Relaxed surfaces of VAl23S22Te14 (P1)

Miller indices refer to the conventional cell with roughly a = 10.1 Å, b = 15.9 Å, c = 10.2 Å, alpha = 71.2°, beta = 90.0°, gamma = 90.0°. A slab's termination, or an adsorbate's site, needn't be the most stable one. Unless it was free, the lattice is the bulk crystal's, which may come from another functional.

A (010) slab with N added as an adsorbate (Al23NS22Te14V, net moment 1 μB), relaxed in RPBE with the first 49 atoms held:
61
Lattice="10.3806 0 0 -0.009 10.5816 0 0 0 30.1357" pbc="T T F"
Te 9.222 3.281 5.788
Te 4.833 1.38 5.916
S 9.308 7.361 6.917
Al 7.026 2.636 7.083
Al 8.739 5.215 7.436
S 6.395 4.921 7.512
S 1.293 10.203 7.486
Al 3.582 0.055 7.64
Al 0.766 7.945 7.909
Te 2.673 6.376 8.565
Te 7.632 1.006 9.021
Al 6.677 5.295 9.747
Al 1.46 10.552 9.813
S 9.008 4.957 9.853
S 3.789 10.186 9.889
S 1.207 2.279 10.045
S 6.38 7.591 10.015
Al 9.262 2.647 10.101
Al 4.043 7.895 10.141
Te 5.211 3.722 11.214
Te 10.367 8.977 11.248
Al 6.311 7.924 12.344
S 9.165 2.295 12.434
Al 1.118 2.621 12.358
S 3.982 7.577 12.463
S 1.384 4.921 12.582
S 6.577 10.234 12.572
Al 3.719 5.273 12.673
Al 8.905 10.569 12.673
Te 2.613 1.051 13.779
Te 7.765 6.344 13.799
Al 1.45 5.253 14.907
Al 6.671 10.579 14.898
S 3.791 4.934 14.998
S 8.996 10.229 15
S 1.188 7.556 15.094
S 6.427 2.306 15.15
Al 4.092 2.636 15.203
Al 9.241 7.917 15.236
Te 5.213 8.979 16.318
Te 10.346 3.725 16.4
Al 1.147 7.906 17.407
S 3.985 2.298 17.513
Al 6.309 2.657 17.484
S 9.191 7.598 17.568
S 1.408 10.2 17.606
Al 3.735 10.574 17.728
S 6.543 4.965 17.77
Al 8.877 5.305 17.865
Te 2.64 6.209 18.687
Te 7.782 1.076 18.895
Al 4.278 7.807 19.791
S 3.923 10.071 20.013
V 1.52 10.324 19.994
S 9.137 5.091 20.137
Al 6.783 5.158 20.131
N 0.938 8.967 20.493
Al 8.934 2.801 20.595
S 6.036 7.126 20.913
Te 6.407 2.939 21.54
Te 0.608 1.675 21.65
